Relaxed structures: Pm-3m BaMoO3(110) on Fd-3m Bi2Ru2O7(110)

3 cells of BaMoO3(110) on 1 of Bi2Ru2O7(110), with [1-11] along [1-10]; the film is strained by +4.0% and +4.0% in the plane and −2.7% along its normal. The learned potential PET-MAD placed the film on the substrate, for up to three pairs of terminations. DFT then relaxed up to 6 Å on each side of the interface, with the rest of the substrate held and the rest of the film rigid, and the same atoms of each slab alone.

The interface (15 Ba, 16 Bi, 15 Mo, 101 O and 16 Ru atoms), relaxed in r2SCAN+rVV10:
163
Lattice="7.2593 0 0 0 10.2662 0 0 0 43.2" pbc="T T F"
O 6.037 0.064 7.488
O 2.404 2.503 7.492
O 5.237 2.804 7.579
O 1.608 10.026 7.575
Bi 6.977 4.222 7.787
Bi 3.349 8.61 7.78
Ru 3.633 3.832 8.015
Ru 0.003 8.996 8.009
O 5.107 5.187 8.271
O 1.48 7.645 8.274
O 2.394 5.088 8.517
O 6.022 7.744 8.512
Bi 1.931 1.297 9.213
Bi 5.56 1.261 9.213
O 0.115 2.752 9.277
O 3.746 10.075 9.269
O 3.69 2.963 9.712
O 7.243 5.487 9.668
Ru 1.814 6.356 9.719
Ru 5.444 6.477 9.717
O 3.615 7.344 9.663
O 0.062 9.867 9.705
O 5.032 5.227 11.142
O 1.403 7.605 11.145
O 2.081 5.065 11.245
O 5.711 7.767 11.247
Bi 0.152 3.746 11.449
Bi 3.783 9.087 11.449
Ru 3.662 3.824 11.522
Ru 0.032 9.009 11.521
O 2.128 2.616 11.868
O 5.757 10.218 11.866
O 5.023 2.587 11.977
O 1.39 10.248 11.977
O 3.63 0.474 13.279
Ru 1.815 1.283 13.279
Ru 5.444 1.283 13.279
O 0 2.092 13.279
O 3.63 4.659 13.279
O 0 5.133 13.279
Bi 1.815 6.416 13.279
Bi 5.444 6.416 13.279
O 3.63 7.7 13.279
O 0 8.174 13.279
O 1.48 0 14.759
O 5.78 0 14.759
O 2.15 2.567 14.759
O 5.109 2.567 14.759
Bi 0 3.85 15.094
Ru 3.63 3.85 15.094
Ru 0 8.983 15.094
Bi 3.63 8.983 15.094
O 2.15 5.133 15.43
O 5.109 5.133 15.43
O 1.48 7.7 15.43
O 5.78 7.7 15.43
Ru 1.816 6.432 16.84
Ru 5.435 6.42 16.814
O 3.622 7.129 16.786
Bi 1.77 1.213 16.943
Bi 5.39 1.342 16.887
O 3.626 2.938 16.877
O 0.003 5.723 16.85
O 0.049 9.785 16.951
O 0.007 2.69 17.122
O 3.63 10.173 17.168
O 5.073 5.016 18.153
O 5.752 7.787 18.224
O 2.216 5.14 18.334
O 1.488 7.675 18.372
Ru 3.655 3.795 18.676
Ru 7.251 8.935 18.779
Bi 7.132 3.825 18.92
O 5.179 2.599 19.04
O 2.239 2.522 19.052
Bi 3.656 9.145 19.098
O 1.446 10.261 19.161
O 5.751 10.142 19.262
Bi 5.461 6.459 20.074
Bi 2.222 6.316 20.168
O 0.005 2.137 20.381
Ru 1.764 1.356 20.509
O 3.732 4.606 20.476
O 7.103 8.001 20.497
O 3.611 0.503 20.696
Ru 5.532 1.234 20.686
O 0.764 0.073 21.946
O 2.198 2.697 22.045
O 0.418 4.83 22.103
O 2.926 8.046 22.166
O 5.158 6.523 22.305
Mo 6.444 0.611 22.654
Ba 4.921 3.883 22.866
Ba 0.248 7.541 23.038
Mo 1.28 3.763 23.23
Ba 2.945 0.326 23.291
O 5.454 9.422 23.278
O 7.192 2.377 23.399
O 2.752 5.538 23.398
Mo 3.78 7.09 23.414
O 4.959 1.535 24.692
O 2.56 3.035 24.733
O 0.204 4.764 24.775
O 5.069 6.53 24.841
O 2.753 8.071 24.815
O 0.538 9.808 24.804
Ba 0.235 2.125 26.041
Ba 5.239 9.098 26.012
Mo 3.904 2.244 26.066
O 5.043 3.955 26.101
Ba 2.638 5.541 26.125
Mo 6.337 5.615 26.104
O 0.295 7.292 26.122
Mo 1.552 9.013 26.122
O 2.77 0.464 26.15
O 5.152 1.353 27.473
O 2.709 3.04 27.5
O 0.275 4.731 27.509
O 5.14 6.468 27.522
O 2.718 8.167 27.533
O 0.305 9.879 27.51
Ba 2.703 0.482 28.87
Mo 6.333 0.482 28.87
O 0.283 2.192 28.868
Mo 1.493 3.904 28.87
Ba 5.123 3.905 28.87
O 2.703 5.614 28.868
Ba 0.284 7.327 28.87
Mo 3.913 7.326 28.87
O 5.123 9.036 28.868
O 5.123 1.333 30.257
O 2.7 3.053 30.257
O 0.284 4.755 30.257
O 5.12 6.476 30.257
O 2.704 8.178 30.257
O 0.281 9.898 30.257
Ba 0.247 2.235 31.6
Mo 3.901 2.191 31.637
Mo 6.321 5.612 31.637
Ba 2.666 5.657 31.6
Mo 1.481 9.035 31.637
Ba 5.086 9.079 31.6
O 2.704 0.473 31.68
O 5.124 3.895 31.68
O 0.284 7.317 31.68
O 2.634 3.064 32.926
O 5.054 6.486 32.926
O 0.214 9.908 32.926
O 5.066 1.361 33.156
O 0.227 4.783 33.156
O 2.646 8.205 33.156
Mo 6.517 0.443 34.382
Ba 2.718 0.494 34.415
O 0.242 2.136 34.351
Mo 1.677 3.865 34.382
Ba 5.137 3.916 34.415
O 2.662 5.559 34.351
Ba 0.298 7.338 34.415
Mo 4.097 7.287 34.382
O 5.082 8.981 34.351
O 2.564 3.064 35.682
O 4.984 6.486 35.682
O 0.144 9.908 35.682

The strained slab of Pm-3m BaMoO3(110) alone (15 Ba, 15 Mo and 45 O atoms), relaxed in r2SCAN+rVV10:
75
Lattice="7.2593 0 0 0 10.2662 0 0 0 26.88" pbc="T T F"
O 2.737 3.075 6.709
O 5.155 6.497 6.708
O 0.316 9.918 6.709
Mo 6.627 0.531 7.93
Ba 2.842 0.551 7.866
O 0.3 2.208 7.915
Mo 1.789 3.956 7.929
Ba 5.265 3.972 7.866
O 2.721 5.633 7.914
Ba 0.422 7.394 7.866
Mo 4.207 7.377 7.93
O 5.141 9.054 7.915
O 5.187 1.4 9.176
O 0.349 4.822 9.176
O 2.768 8.244 9.176
O 2.686 3.076 9.419
O 5.107 6.499 9.419
O 0.267 9.921 9.419
O 2.813 0.491 10.621
O 5.233 3.913 10.621
O 0.393 7.335 10.621
Ba 0.389 2.244 10.706
Mo 4.022 2.205 10.652
Mo 6.442 5.627 10.653
Ba 2.809 5.665 10.707
Mo 1.603 9.049 10.652
Ba 5.228 9.088 10.707
O 5.245 1.351 12.021
O 0.406 4.773 12.021
O 2.825 8.195 12.021
O 2.818 3.073 12.085
O 5.238 6.495 12.085
O 0.399 9.917 12.085
Ba 2.806 0.518 13.434
Mo 6.435 0.518 13.435
O 0.386 2.228 13.432
Mo 1.596 3.94 13.435
Ba 5.226 3.94 13.434
O 2.806 5.65 13.432
Ba 0.386 7.363 13.434
Mo 4.016 7.362 13.435
O 5.225 9.072 13.432
O 5.226 1.369 14.821
O 2.803 3.089 14.821
O 0.386 4.791 14.821
O 5.223 6.511 14.821
O 2.806 8.213 14.821
O 0.383 9.933 14.821
O 2.807 0.509 16.244
Mo 4.003 2.226 16.202
Ba 0.349 2.271 16.164
O 5.226 3.931 16.244
Mo 6.423 5.648 16.202
Ba 2.769 5.692 16.164
O 0.387 7.353 16.244
Mo 1.583 9.07 16.202
Ba 5.189 9.115 16.164
O 2.737 3.1 17.491
O 5.156 6.522 17.491
O 0.317 9.944 17.491
O 5.168 1.397 17.72
O 0.329 4.819 17.72
O 2.749 8.241 17.72
Mo 6.619 0.479 18.946
O 0.344 2.172 18.916
Mo 1.78 3.901 18.946
O 2.764 5.594 18.916
Mo 4.2 7.323 18.946
O 5.184 9.017 18.916
Ba 2.82 0.53 18.98
Ba 5.24 3.952 18.98
Ba 0.4 7.374 18.98
O 2.666 3.1 20.247
O 5.086 6.522 20.247
O 0.246 9.944 20.247

The interface (15 Ba, 16 Bi, 15 Mo, 101 O and 16 Ru atoms), relaxed in r2SCAN+rVV10:
163
Lattice="7.2593 0 0 0 10.2662 0 0 0 43.2" pbc="T T F"
O 3.644 0.983 7.472
O 0.016 1.593 7.462
O 0.005 5.051 7.463
O 3.633 7.77 7.462
O 3.635 4.75 7.588
O 0.009 8.074 7.583
Ru 1.83 1.294 7.688
Ru 5.461 1.274 7.687
Bi 1.817 6.426 7.656
Bi 5.451 6.402 7.656
O 5.163 2.624 9.015
O 2.099 2.66 8.991
O 1.534 10.207 9.015
O 5.735 10.166 8.983
Ru 3.627 3.883 9.261
Bi 3.652 8.808 9.347
Ru 0.001 8.945 9.257
Bi 0.023 4.023 9.351
O 5.151 5.176 9.645
O 1.524 7.655 9.642
O 2.127 5.18 9.654
O 5.759 7.652 9.653
O 3.715 3.15 11.149
O 0.083 9.685 11.147
O 3.555 0.002 11.181
O 7.184 2.558 11.184
O 0.006 5.638 11.162
Ru 1.823 6.417 11.212
Ru 5.452 6.415 11.212
O 3.637 7.197 11.161
Bi 1.643 1.117 11.254
Bi 5.273 1.445 11.255
O 2.15 5.133 12.658
O 5.109 5.133 12.658
O 1.48 7.7 12.658
O 5.78 7.7 12.658
Bi 0 3.85 12.993
Ru 3.63 3.85 12.993
Ru 0 8.983 12.993
Bi 3.63 8.983 12.993
O 1.48 0 13.329
O 5.78 0 13.329
O 2.15 2.567 13.329
O 5.109 2.567 13.329
O 3.63 0.474 14.808
Ru 1.815 1.283 14.808
Ru 5.444 1.283 14.808
O 0 2.092 14.808
O 3.63 4.659 14.808
O 0 5.133 14.808
Bi 1.815 6.416 14.808
Bi 5.444 6.416 14.808
O 3.63 7.7 14.808
O 0 8.174 14.808
O 2.188 2.619 16.154
O 5.778 10.218 16.19
O 1.486 0.028 16.357
O 5.121 2.545 16.353
Bi 0.069 3.753 16.586
Ru 3.6 3.86 16.585
Ru 7.226 8.981 16.591
Bi 3.696 9.051 16.613
O 2.137 5.145 16.872
O 5.087 5.134 16.886
O 1.395 7.662 16.92
O 5.719 7.707 16.871
O 7.21 5.553 18.32
Ru 1.725 6.366 18.345
Ru 5.416 6.432 18.319
O 3.555 7.195 18.414
Bi 5.245 1.572 18.535
O 3.635 3.111 18.462
O 0.106 9.662 18.457
Bi 1.729 0.92 18.645
O 0.013 2.557 18.627
O 3.685 9.987 18.808
O 2.123 5.032 19.684
O 5.692 7.818 19.679
O 5.217 5.138 19.752
O 1.37 7.533 19.939
Ru 3.671 4.115 20.17
Bi 7.082 4.069 20.19
Ru 0.014 8.841 20.189
Bi 3.546 8.421 20.269
O 5.215 2.699 20.453
O 1.588 10.065 20.56
O 3.721 5.158 21.937
O 1.656 2.374 21.95
O 4.449 10.151 22.016
O 6.749 8.685 22.109
O 6.619 3.73 22.493
Ba 4.349 2.481 22.926
Ba 1.822 9.754 23.121
Ba 6.718 6.178 23.316
Mo 5.478 9.392 23.326
O 6.834 1.108 23.426
Mo 0.658 2.74 23.374
O 4.429 7.752 23.408
Mo 3.149 5.939 23.463
O 1.748 4.537 23.596
O 1.937 7.038 24.62
O 4.33 0.067 24.73
O 1.972 1.827 24.689
O 4.377 5.232 24.756
O 6.764 8.69 24.784
O 6.829 3.487 24.989
Mo 3.14 0.969 26.102
Ba 6.734 0.968 26.12
O 4.351 2.677 26.141
O 6.771 6.122 26.114
Ba 4.337 7.837 26.149
Mo 0.734 7.872 26.102
O 1.92 9.549 26.107
Ba 1.931 4.354 26.188
Mo 5.567 4.374 26.16
O 4.343 0.116 27.513
O 1.901 1.842 27.502
O 4.321 5.276 27.517
O 1.946 6.977 27.492
O 6.774 8.679 27.53
O 6.718 3.583 27.595
O 6.75 0.989 28.895
Mo 0.701 2.701 28.898
Ba 4.331 2.702 28.898
O 1.911 4.411 28.895
Mo 3.121 6.123 28.898
Ba 6.751 6.124 28.898
O 4.331 7.833 28.895
Ba 1.911 9.546 28.898
Mo 5.541 9.545 28.898
O 4.331 0.131 30.285
O 1.908 1.851 30.284
O 6.751 3.553 30.285
O 4.328 5.273 30.284
O 1.911 6.975 30.285
O 6.748 8.695 30.284
Ba 6.714 1.032 31.627
Ba 1.874 4.454 31.627
Ba 4.294 7.876 31.627
Mo 3.109 0.988 31.665
O 4.332 2.692 31.708
Mo 5.528 4.41 31.665
O 6.752 6.114 31.708
Mo 0.689 7.832 31.665
O 1.912 9.536 31.708
O 1.842 1.861 32.954
O 4.262 5.283 32.954
O 6.681 8.705 32.954
O 4.274 0.158 33.184
O 6.694 3.58 33.184
O 1.854 7.003 33.184
O 6.709 0.934 34.379
Mo 0.885 2.662 34.41
Ba 4.345 2.713 34.443
O 1.87 4.356 34.379
Mo 3.305 6.084 34.41
Ba 6.765 6.135 34.443
O 4.289 7.778 34.379
Mo 5.725 9.506 34.41
Ba 1.925 9.557 34.443
O 1.772 1.861 35.71
O 4.191 5.283 35.71
O 6.611 8.706 35.71

The interface (15 Ba, 16 Bi, 15 Mo, 101 O and 16 Ru atoms), relaxed in r2SCAN+rVV10:
163
Lattice="7.2593 0 0 0 10.2662 0 0 0 43.2" pbc="T T F"
O 4.929 2.326 6.739
O 2.09 2.672 6.746
Bi 0.366 4.08 6.894
Ru 3.683 3.684 7.132
O 4.897 5.019 7.537
O 2.194 5.08 7.457
O 7.188 2.821 8.507
O 0.003 5.743 8.514
O 3.549 10.234 8.53
Bi 5.344 1.298 8.647
Ru 5.39 6.285 8.835
O 0.011 9.955 8.785
Bi 1.751 1.196 8.858
O 3.635 2.971 8.9
Ru 1.833 6.328 8.928
O 3.615 7.088 8.952
O 1.473 7.819 10.149
O 5.791 7.75 10.118
O 2.12 5.137 10.335
O 5.152 5.13 10.339
Bi 3.655 8.878 10.315
Ru 7.257 9.07 10.525
Ru 3.62 3.888 10.637
Bi 7.186 3.635 10.694
O 1.484 0.041 10.934
O 2.138 2.567 10.965
O 5.123 2.582 10.971
O 5.848 10.247 11.054
O 3.599 7.756 12.329
Ru 1.852 1.277 12.443
Ru 5.417 1.251 12.434
O 0 2.086 12.417
O 7.235 5.1 12.361
O 0.018 8.161 12.402
O 3.627 0.576 12.505
O 3.647 4.664 12.454
Bi 5.433 6.449 12.486
Bi 1.773 6.481 12.536
O 1.48 0 13.903
O 5.78 0 13.903
O 2.15 2.567 13.903
O 5.109 2.567 13.903
Bi 0 3.85 14.238
Ru 3.63 3.85 14.238
Ru 0 8.983 14.238
Bi 3.63 8.983 14.238
O 2.15 5.133 14.573
O 5.109 5.133 14.573
O 1.48 7.7 14.573
O 5.78 7.7 14.573
Bi 5.496 1.235 15.94
Bi 1.855 1.364 16.026
O 0.006 5.661 16.034
Ru 5.472 6.392 16.044
O 7.252 9.835 16.021
O 7.249 2.592 16.104
O 3.538 3.111 16.082
Ru 1.785 6.387 16.058
O 3.623 7.207 16.073
O 3.611 10.222 16.08
O 5.119 5.096 17.463
O 5.816 7.707 17.468
O 2.115 5.177 17.64
O 1.527 7.658 17.578
Bi 3.514 8.809 17.805
Ru 3.631 3.883 17.902
Ru 0.003 8.975 17.864
O 5.783 0.008 18.056
Bi 7.196 3.765 18.112
O 1.504 10.259 18.135
O 5.093 2.644 18.242
O 2.173 2.58 18.335
Ru 5.452 1.175 19.45
O 7.206 1.909 19.532
Ru 1.713 1.148 19.631
Bi 5.42 6.381 19.58
O 3.595 0.493 19.727
O 3.719 4.843 19.704
Bi 1.849 6.193 19.693
O 0.182 8.171 19.663
O 3.386 7.81 19.873
O 7.041 5.012 19.953
O 5.761 10.029 20.723
O 1.375 0.001 21.178
Ru 7.139 8.907 21.407
Bi 3.846 9.235 21.404
O 5.572 7.608 21.556
O 1.232 7.75 22.562
O 1.192 2.902 22.81
O 3.394 6.045 22.765
O 6.405 9.706 23.117
Ba 1.514 0.223 23.831
Mo 2.303 6.965 23.83
Ba 3.614 3.705 23.887
O 6.036 2.069 23.992
Ba 5.964 7.032 23.963
Mo 0.175 3.574 24.092
O 1.117 5.351 24.124
O 3.441 8.446 24.116
Mo 5.25 0.375 24.199
O 3.746 1.089 25.322
O 6.023 4.469 25.321
O 1.068 7.862 25.391
O 1.207 2.777 25.52
O 3.572 6.046 25.455
O 5.863 9.447 25.622
O 1.231 0.134 26.76
Mo 2.486 1.865 26.783
O 3.689 3.56 26.779
Ba 1.227 5.324 26.823
Mo 4.832 5.259 26.773
O 6.02 6.941 26.834
Ba 3.574 8.658 26.771
Mo 7.246 8.669 26.824
Ba 6.134 1.894 26.873
O 3.691 0.983 28.157
O 1.246 2.7 28.216
O 6.084 4.4 28.17
O 3.634 6.117 28.206
O 1.22 7.827 28.191
O 6.101 9.535 28.245
Ba 1.224 0.147 29.568
Mo 4.853 0.146 29.569
O 6.063 1.856 29.566
Mo 0.014 3.568 29.569
Ba 3.644 3.569 29.568
O 1.224 5.279 29.566
Mo 2.434 6.99 29.569
Ba 6.063 6.991 29.568
O 3.643 8.7 29.566
O 3.644 0.998 30.955
O 1.221 2.718 30.955
O 6.064 4.42 30.955
O 3.641 6.14 30.955
O 1.224 7.842 30.955
O 6.061 9.562 30.955
Mo 2.421 1.855 32.336
Ba 6.027 1.899 32.298
Ba 1.187 5.321 32.298
Mo 4.841 5.277 32.336
Mo 0.002 8.699 32.336
Ba 3.607 8.743 32.298
O 1.225 0.138 32.378
O 3.644 3.56 32.378
O 6.064 6.982 32.378
O 1.155 2.728 33.625
O 3.574 6.151 33.625
O 5.994 9.573 33.625
O 3.587 1.026 33.854
O 6.006 4.448 33.854
O 1.167 7.87 33.854
O 6.022 1.801 35.05
O 1.182 5.223 35.05
O 3.602 8.645 35.05
Mo 5.037 0.107 35.08
Ba 1.238 0.158 35.114
Mo 0.198 3.529 35.08
Ba 3.658 3.58 35.114
Mo 2.618 6.951 35.08
Ba 6.078 7.003 35.114
O 1.084 2.729 36.381
O 3.504 6.151 36.381
O 5.924 9.573 36.381
